Relaxed surfaces of InSc3O6 (Ia-3)

Miller indices refer to the conventional cell with roughly a = 9.9 Å. A slab's termination, or an adsorbate's site, needn't be the most stable one. Unless it was free, the lattice is the bulk crystal's, which may come from another functional.

A (111) slab (16 In, 96 O and 48 Sc atoms), relaxed in r2SCAN:
160
Lattice="14.0317 0 0 7.0159 12.1518 0 0 0 25.5299" pbc="T T F"
O 14.067 2.012 7.493
O 8.74 11.116 7.493
O 19.288 11.176 7.493
O 3.586 1.802 7.843
O 10.678 2.204 7.843
O 6.784 8.145 7.843
O 6.843 2.144 7.906
O 8.754 4.855 7.906
O 5.451 5.153 7.906
O 12.163 4.853 7.958
O 17.779 8.107 7.958
O 12.153 11.344 7.958
In 0 0 8.19
Sc 8.801 2.81 8.296
Sc 5.049 3.125 8.296
Sc 7.198 6.217 8.296
Sc 10.871 0.198 8.414
Sc 1.752 2.638 8.414
Sc 8.425 9.316 8.414
In 6.899 0.096 8.517
Sc 12.525 2.908 8.52
In 10.499 5.927 8.517
In 3.649 6.129 8.517
Sc 19.282 9.393 8.52
Sc 10.288 12.002 8.52
Sc 13.726 5.91 8.822
Sc 16.082 8.932 8.822
Sc 12.287 9.461 8.822
O 15.54 6.86 8.851
O 12.202 7.416 8.851
O 14.353 10.028 8.851
O 8.881 0.698 9.088
O 3.18 4.112 9.088
O 8.987 7.342 9.088
O 14.377 3.987 9.236
O 10.296 9.86 9.236
O 17.422 10.457 9.236
O 12.392 0.909 9.501
O 1.607 0.965 9.501
O 7.048 10.277 9.501
O 5.392 3.007 10.303
O 8.731 3.166 10.303
O 6.924 5.978 10.303
O 3.834 0.031 10.696
O 6.684 0.053 10.669
O 12.088 3.305 10.696
O 10.644 5.762 10.669
O 3.72 6.337 10.669
O 5.125 8.816 10.696
O 13.756 6.179 10.85
O 15.835 8.824 10.85
O 12.505 9.301 10.85
Sc 8.533 1.135 11.124
Sc 3.732 4.194 11.124
Sc 8.782 6.822 11.124
Sc 15.78 6.77 11.173
Sc 12.004 7.253 11.173
Sc 14.311 10.281 11.173
In 14.006 4.015 11.349
In 7.016 4.051 11.324
In 17.584 10.122 11.349
In 10.505 10.167 11.349
Sc 1.983 0.835 11.504
Sc 5.22 1.277 11.521
Sc 12.317 1.3 11.504
Sc 10.316 3.882 11.521
Sc 5.512 6.992 11.521
Sc 6.747 10.017 11.504
O 14.288 1.939 11.836
O 8.567 10.96 11.836
O 19.24 11.405 11.836
O 10.284 1.771 12.031
O 3.407 2.36 12.031
O 15.948 4.792 11.97
O 7.356 8.021 12.031
O 10.208 8.096 11.97
O 15.939 11.416 11.97
O 7.096 2.135 12.347
O 5.317 4.939 12.347
O 8.635 5.078 12.347
O 12.413 7.074 13.183
O 15.731 7.213 13.183
O 13.951 10.017 13.183
O 13.692 4.131 13.499
O 17.64 9.792 13.499
O 10.763 10.381 13.499
O 5.108 0.736 13.56
O 10.84 4.056 13.56
O 5.099 7.36 13.56
O 1.807 0.747 13.694
O 12.481 1.191 13.694
O 6.759 10.213 13.694
Sc 14.3 2.135 14.026
Sc 15.536 5.159 14.009
Sc 10.732 8.269 14.009
Sc 8.73 10.852 14.026
Sc 15.827 10.875 14.009
Sc 19.065 11.317 14.026
In 3.464 2.03 14.181
In 10.542 1.985 14.181
In 7.042 8.137 14.181
In 14.032 8.101 14.205
Sc 6.737 1.871 14.357
Sc 9.043 4.899 14.357
Sc 12.265 5.329 14.406
Sc 5.267 5.382 14.357
Sc 17.315 7.957 14.406
Sc 12.514 11.017 14.406
O 8.543 2.851 14.68
O 5.213 3.328 14.68
O 7.292 5.973 14.68
O 15.922 3.336 14.833
O 8.96 8.847 14.833
O 17.213 12.121 14.833
O 17.328 5.815 14.86
O 10.404 6.39 14.86
O 14.363 12.099 14.86
O 14.123 6.174 15.227
O 12.316 8.986 15.227
O 15.655 9.144 15.227
O 13.999 1.875 16.029
O 8.655 11.243 16.029
O 19.44 11.187 16.029
O 3.625 1.695 16.294
O 10.751 2.292 16.294
O 6.671 8.165 16.294
O 12.06 4.81 16.442
O 17.868 8.04 16.442
O 12.167 11.454 16.442
O 6.695 2.123 16.679
Sc 8.76 2.691 16.708
Sc 4.966 3.22 16.708
O 8.845 4.736 16.679
O 5.507 5.292 16.679
Sc 7.321 6.241 16.708
Sc 10.76 0.149 17.009
Sc 1.765 2.759 17.009
In 17.398 6.023 17.013
In 10.548 6.225 17.013
Sc 8.522 9.244 17.009
In 14.149 12.056 17.013
Sc 12.623 2.836 17.115
Sc 19.296 9.514 17.115
Sc 10.176 11.954 17.115
Sc 13.85 5.935 17.234
Sc 15.999 9.027 17.234
Sc 12.247 9.342 17.234
In 0 0 17.34
O 8.895 0.808 17.572
O 3.268 4.045 17.572
O 15.597 6.998 17.624
O 8.885 7.299 17.572
O 12.294 7.297 17.624
O 14.204 10.008 17.624
O 14.264 4.006 17.687
O 10.369 9.947 17.687
O 17.462 10.35 17.687
O 1.76 0.975 18.037
O 12.307 1.036 18.037
O 6.981 10.14 18.037
